Relaxed point defects in SrIr2Al9 (I41/amd)

Each is one defect in a periodic cell, named by the atoms that it adds and removes. Nearby atoms may have rearranged, and its site needn't be the most stable one. Unless it was free, the lattice is the bulk crystal's, which may come from another functional.

One Sr vacancy (Al54Ir12Sr5), relaxed in r2SCAN:
71
Lattice="0 10.7786 0 5.3893 -5.3893 10.444 21.5572 0 20.888" pbc="T T T"
Al 1.314 0.514 1.306
Al 1.314 4.875 1.306
Al 2.126 6.749 3.024
Al 2.126 9.419 3.024
Al 2.179 1.366 3.911
Al 2.179 4.023 3.911
Al 4.062 -0.532 4.785
Al 4.062 5.921 4.785
Ir 2.68 8.084 5.191
Al 5.389 8.084 6.092
Ir 5.389 0.014 6.994
Ir 5.389 5.375 6.994
Al 7.552 6.757 7.399
Al 7.552 9.411 7.399
Al 5.389 2.695 7.842
Ir 8.127 2.695 8.671
Al 6.724 0.568 9.161
Al 6.724 4.821 9.161
Sr 5.389 -2.695 9.575
Al 8.609 -1.357 10.022
Al 8.609 6.746 10.022
Ir 10.779 0.007 10.454
Ir 10.779 5.382 10.454
Al 8.598 1.381 10.879
Al 8.598 4.008 10.879
Al 10.779 8.084 11.314
Ir 8.077 -2.695 12.175
Al 9.441 -0.525 12.607
Al 12.117 -0.525 12.607
Al 9.441 5.914 12.607
Al 12.117 5.914 12.607
Sr 10.779 2.695 13.053
Al 13.989 6.756 14.355
Al 13.989 9.412 14.355
Sr 10.779 -2.695 14.795
Al 12.106 0.532 15.229
Al 12.106 4.858 15.229
Ir 13.488 2.695 15.635
Al 14.836 0.525 16.101
Al 14.836 4.865 16.101
Sr 16.168 8.084 16.536
Al 12.949 -4.026 16.971
Al 12.949 -1.363 16.971
Sr 16.168 2.695 18.278
Al 14.84 -0.516 18.717
Al 17.496 -0.516 18.717
Al 14.84 5.905 18.717
Al 17.496 5.905 18.717
Ir 18.82 8.084 19.115
Al 20.223 5.958 19.605
Al 20.223 10.21 19.605
Al 16.168 -2.695 20.012
Al 18.338 1.357 20.466
Al 18.338 4.033 20.466
Al 18.349 -1.381 21.323
Al 18.349 6.77 21.323
Al 20.243 0.514 22.194
Al 20.243 4.875 22.194
Ir 18.87 2.695 22.619
Al 21.557 2.695 23.504
Al 19.431 -4.029 23.912
Al 19.431 -1.36 23.912
Ir 21.557 0.043 24.402
Ir 21.557 5.346 24.402
Al 21.557 -2.695 25.23
Al 22.889 -0.525 26.545
Al 22.889 5.914 26.545
Al 24.776 1.363 27.415
Al 24.776 4.026 27.415
Al 24.784 -4.022 28.287
Al 24.784 -1.367 28.287

One Ir vacancy (Al54Ir11Sr6), relaxed in r2SCAN:
71
Lattice="0 10.7786 0 5.3893 -5.3893 10.444 21.5572 0 20.888" pbc="T T T"
Al 1.31 0.493 1.333
Al 1.328 4.877 1.313
Al 2.161 6.768 3.042
Al 2.122 9.44 3.043
Al 2.122 1.339 3.92
Al 2.161 4.01 3.921
Al 4.053 -0.527 4.783
Al 4.06 5.944 4.762
Al 5.389 8.108 6.099
Ir 5.389 5.411 6.905
Ir 5.389 -0.028 6.995
Al 7.558 6.767 7.371
Al 7.582 9.422 7.393
Al 5.389 2.687 7.838
Ir 8.084 2.695 8.703
Al 6.715 4.858 9.093
Al 6.721 0.522 9.153
Sr 5.389 -2.712 9.585
Al 8.61 -1.378 10.035
Al 8.586 6.746 10.014
Ir 10.779 -0.021 10.502
Al 8.621 1.371 10.895
Al 8.629 4.026 10.866
Al 10.779 8.06 11.308
Ir 8.037 -2.713 12.197
Al 9.45 -0.554 12.645
Al 12.107 -0.554 12.645
Al 9.442 5.917 12.623
Al 12.115 5.917 12.623
Sr 10.779 2.739 13.052
Al 14.046 6.728 14.364
Al 14.007 9.4 14.365
Sr 10.779 -2.739 14.799
Al 12.107 0.554 15.206
Al 12.115 4.862 15.227
Ir 13.52 2.713 15.654
Al 14.84 0.513 16.094
Al 14.858 4.896 16.074
Sr 16.168 8.078 16.554
Al 12.928 -4.026 16.984
Al 12.936 -1.371 16.956
Sr 16.168 2.712 18.266
Al 14.837 -0.522 18.698
Al 17.499 -0.522 18.698
Al 14.842 5.921 18.757
Al 17.494 5.921 18.757
Ir 18.863 8.084 19.147
Al 16.168 -2.687 20.013
Al 18.36 1.357 20.458
Al 18.336 4.011 20.479
Ir 16.168 0.028 20.855
Al 18.317 -1.363 21.31
Al 18.325 6.76 21.339
Sr 21.557 8.089 21.741
Al 20.248 0.493 22.221
Al 20.229 4.877 22.201
Ir 18.91 2.676 22.641
Al 21.557 2.792 23.513
Al 19.397 -4.01 23.93
Al 19.436 -1.339 23.931
Ir 21.557 5.389 24.369
Al 21.557 -2.792 25.225
Ir 24.205 -2.676 26.098
Al 22.867 -0.493 26.518
Al 22.885 5.902 26.538
Al 24.797 1.363 27.428
Al 24.789 4.019 27.4
Al 24.778 -4.011 28.259
Al 24.754 -1.357 28.281
Al 25.615 0.522 30.041
Al 25.621 4.858 29.981

One Al vacancy (Al53Ir12Sr6), relaxed in r2SCAN:
71
Lattice="0 10.7786 0 5.3893 -5.3893 10.444 21.5572 0 20.888" pbc="T T T"
Al 1.31 0.609 1.355
Al 1.31 4.78 1.355
Al 2.204 6.756 3.034
Al 2.204 9.412 3.034
Al 2.086 1.384 3.867
Al 2.086 4.005 3.867
Al 4.052 -0.506 4.793
Al 4.052 5.896 4.793
Ir 2.721 8.084 5.224
Al 5.389 8.084 6.096
Ir 5.389 -0.011 6.961
Ir 5.389 5.401 6.961
Al 7.559 6.752 7.402
Al 7.559 9.416 7.402
Al 5.389 2.695 7.833
Ir 8.095 2.695 8.705
Al 6.711 0.528 9.144
Al 6.711 4.861 9.144
Sr 5.389 -2.695 9.577
Al 8.612 -1.353 10.031
Al 8.612 6.743 10.031
Al 8.59 1.358 10.873
Al 8.59 4.032 10.873
Al 10.779 8.084 11.342
Ir 8.251 -2.695 12.194
Al 9.451 -0.491 12.632
Al 12.106 -0.491 12.632
Al 9.451 5.88 12.632
Al 12.106 5.88 12.632
Sr 10.779 2.695 13.055
Al 14.082 6.774 14.311
Al 14.082 9.394 14.311
Sr 10.779 -2.695 14.796
Al 12.116 0.506 15.237
Al 12.116 4.883 15.237
Ir 13.447 2.695 15.668
Al 14.827 0.528 16.079
Al 14.827 4.862 16.079
Sr 16.168 8.084 16.533
Al 12.945 -4.016 16.966
Al 12.945 -1.373 16.966
Sr 16.168 2.695 18.277
Al 14.836 -0.525 18.708
Al 17.5 -0.525 18.708
Al 14.836 5.914 18.708
Al 17.5 5.914 18.708
Ir 18.851 8.084 19.149
Al 16.168 -2.695 20.014
Al 18.335 1.353 20.475
Al 18.335 4.036 20.475
Ir 16.168 -5.363 20.886
Ir 16.168 -0.027 20.886
Al 18.356 -1.358 21.317
Al 18.356 6.747 21.317
Sr 21.557 8.084 21.758
Al 20.247 0.609 22.243
Al 20.247 4.78 22.243
Ir 18.695 2.695 22.638
Al 19.354 -4.022 23.922
Al 19.354 -1.367 23.922
Ir 21.557 -0.167 24.36
Ir 21.557 5.556 24.36
Al 21.557 -2.695 25.212
Al 22.899 -0.528 26.523
Al 22.899 5.917 26.523
Al 24.78 1.373 27.41
Al 24.78 4.016 27.41
Al 24.777 -4.026 28.29
Al 24.777 -1.363 28.29
Al 25.625 0.528 30.032
Al 25.625 4.861 30.032
